Relaxed structures from a DFT study of the 180° domain wall on (21-30) in wurtzite Zn0.750Mg0.250O

They can include metastable forms and reference structures, such as a clean host or a free molecule. Learned potentials proposed many of the starting structures, and made any amorphous part.

The alloy with the wall at one place (27 Mg, 108 O and 81 Zn atoms), relaxed in r2SCAN+rVV10:
216
Lattice="10.3378 0 0 0 8.5591 0 -0.006 3.0577 28.7325" pbc="T T T"
O 7.993 0.249 0.383
O 2.837 0.256 0.381
Zn 4.866 0.269 0.403
Zn 10.033 0.262 0.395
Zn 2.25 2.065 0.743
O 0.206 2.091 0.751
O 5.456 2.079 0.76
Mg 7.448 2.06 0.772
O 2.813 5.758 1.454
Zn 4.852 5.761 1.468
O 8.031 5.755 1.475
Mg 10.03 5.776 1.473
O 0.27 7.602 1.802
Zn 2.243 7.598 1.792
O 5.434 7.586 1.796
Zn 7.417 7.582 1.774
O 2.832 2.695 2.498
Zn 4.809 2.705 2.498
O 8.049 2.698 2.509
Mg 10.013 2.694 2.522
O 0.265 4.528 2.857
Zn 2.236 4.538 2.87
O 5.435 4.531 2.862
Zn 7.415 4.518 2.86
O 2.873 8.194 3.562
Mg 4.838 8.195 3.557
O 8 8.203 3.564
Zn 9.98 8.224 3.56
O 0.263 1.484 3.937
Zn 2.232 1.454 3.917
O 5.426 1.474 3.906
Zn 7.404 1.494 3.919
O 8.024 5.138 4.627
Zn 10.004 5.132 4.629
O 2.851 5.152 4.632
Zn 4.828 5.162 4.631
O 0.242 6.985 4.978
Zn 2.221 6.994 4.979
O 5.461 6.989 4.965
Mg 7.426 6.964 4.965
O 2.839 2.08 5.683
Zn 4.822 2.091 5.67
O 8.044 2.082 5.685
Mg 10.011 2.075 5.704
O 0.268 3.91 6.043
Zn 2.245 3.921 6.044
O 5.434 3.922 6.035
Zn 7.412 3.908 6.028
O 2.866 7.575 6.745
Mg 4.833 7.584 6.717
O 7.999 7.581 6.736
Zn 9.976 7.584 6.765
Zn 2.242 0.849 7.107
O 0.264 0.856 7.109
O 5.423 0.856 7.079
Zn 7.397 0.865 7.081
O 2.851 4.53 7.808
Zn 4.831 4.523 7.811
O 8.016 4.536 7.797
Zn 9.992 4.539 7.803
O 5.411 6.375 8.149
O 0.284 6.363 8.157
Mg 2.249 6.357 8.153
Zn 7.39 6.365 8.158
Mg 4.84 1.487 8.829
O 2.872 1.464 8.866
O 8 1.474 8.857
Zn 9.978 1.464 8.872
O 0.26 3.303 9.214
Zn 2.239 3.292 9.209
O 5.429 3.307 9.226
Zn 7.403 3.317 9.205
O 2.833 6.986 9.912
Zn 4.814 6.986 9.929
O 8.017 6.982 9.914
Zn 9.99 6.981 9.915
O 0.277 8.811 10.278
Mg 2.245 8.821 10.282
O 5.406 8.833 10.264
Zn 7.381 8.805 10.266
O 2.868 3.914 10.977
Mg 4.839 3.935 10.983
O 8.007 3.925 10.978
Zn 9.987 3.919 10.979
Zn 2.245 5.745 11.322
O 0.265 5.752 11.324
O 5.43 5.765 11.337
Zn 7.402 5.767 11.326
O 2.874 9.409 12.037
Mg 4.842 9.43 12.042
O 7.987 9.417 12.037
Zn 9.962 9.418 12.03
O 0.265 2.688 12.383
Zn 2.243 2.68 12.382
O 5.409 2.708 12.399
Zn 7.383 2.703 12.386
O 2.846 6.374 13.093
Zn 4.827 6.367 13.116
O 8.026 6.372 13.087
Zn 10.001 6.373 13.093
O 0.292 8.202 13.429
Mg 2.256 8.21 13.454
O 5.415 8.209 13.462
Zn 7.393 8.186 13.468
Zn 9.987 3.314 14.145
O 2.869 3.292 14.16
Mg 4.835 3.309 14.179
O 8.008 3.301 14.153
O 0.242 5.138 14.486
Zn 2.272 5.12 14.472
O 5.42 5.133 14.497
Zn 7.451 5.138 14.472
O 2.819 8.821 15.213
O 8.01 8.813 15.199
Zn 10.036 8.825 15.171
Zn 4.857 8.85 15.224
O 0.198 2.099 15.576
Zn 2.243 2.075 15.551
O 5.473 2.092 15.56
Mg 7.467 2.07 15.565
O 2.332 5.748 16.334
O 7.499 5.747 16.345
Zn 0.296 5.757 16.352
Zn 5.47 5.771 16.35
Mg 2.886 7.566 16.713
O 4.879 7.573 16.721
Zn 8.078 7.556 16.696
O 10.12 7.591 16.703
Mg 0.289 2.713 17.436
O 2.285 2.694 17.423
Zn 5.505 2.698 17.432
O 7.546 2.694 17.416
Zn 2.911 4.513 17.728
O 4.893 4.521 17.743
Zn 8.085 4.537 17.762
O 10.064 4.543 17.763
Zn 5.526 8.201 18.448
Mg 0.33 8.192 18.474
O 2.294 8.191 18.462
O 7.499 8.189 18.453
Zn 2.915 10.022 18.805
O 4.894 10.027 18.809
Zn 8.101 10.026 18.827
O 10.076 10.022 18.821
Zn 5.508 5.132 19.51
O 7.482 5.135 19.533
Zn 0.343 5.164 19.531
O 2.323 5.15 19.51
Zn 2.945 6.988 19.875
O 4.923 6.98 19.878
Mg 8.074 6.963 19.867
O 10.038 6.985 19.877
Zn 0.335 10.642 20.592
O 2.317 10.639 20.58
Zn 5.506 10.632 20.578
O 7.481 10.634 20.588
Zn 2.93 3.915 20.91
O 4.909 3.913 20.931
Mg 8.088 3.904 20.927
O 10.055 3.921 20.93
Mg 0.324 7.578 21.63
O 2.292 7.587 21.631
O 7.5 7.574 21.638
Zn 5.523 7.59 21.659
Zn 2.926 9.415 21.995
O 4.899 9.42 22.001
Zn 8.096 9.414 21.998
O 10.077 9.409 22.003
Zn 0.353 4.528 22.698
O 2.333 4.526 22.69
Mg 5.49 4.528 22.698
O 7.454 4.518 22.676
Zn 2.921 6.379 23.042
O 4.896 6.356 23.05
O 10.07 6.36 23.042
Zn 8.091 6.334 23.061
Mg 0.326 10.03 23.763
O 2.292 10.023 23.757
Zn 5.522 10.037 23.765
O 7.5 10.024 23.773
Zn 2.925 3.286 24.107
O 4.898 3.308 24.104
Zn 8.089 3.326 24.095
O 10.066 3.302 24.098
Zn 0.337 6.979 24.808
O 2.317 6.966 24.817
Zn 5.504 6.963 24.815
O 7.475 6.964 24.813
Zn 2.933 8.802 25.152
O 4.91 8.805 25.172
Mg 8.078 8.783 25.178
O 10.043 8.807 25.161
Zn 0.332 3.911 25.867
O 2.312 3.919 25.868
Zn 5.506 3.918 25.871
O 7.478 3.908 25.873
Mg 2.914 5.745 26.23
O 4.876 5.747 26.233
Zn 8.094 5.737 26.214
O 10.073 5.748 26.22
Zn 0.325 9.415 26.938
O 2.308 9.411 26.924
O 7.476 9.414 26.93
Zn 5.502 9.414 26.957
Zn 2.889 11.236 27.248
Mg 8.054 11.239 27.274
O 10.052 11.246 27.258
O 4.927 11.251 27.277
Mg 0.283 6.391 27.975
O 2.277 6.368 27.957
Zn 5.498 6.383 27.966
O 7.538 6.361 27.989
Zn 2.866 8.169 28.329
O 4.898 8.183 28.343
Zn 8.054 8.199 28.333
O 10.091 8.208 28.356
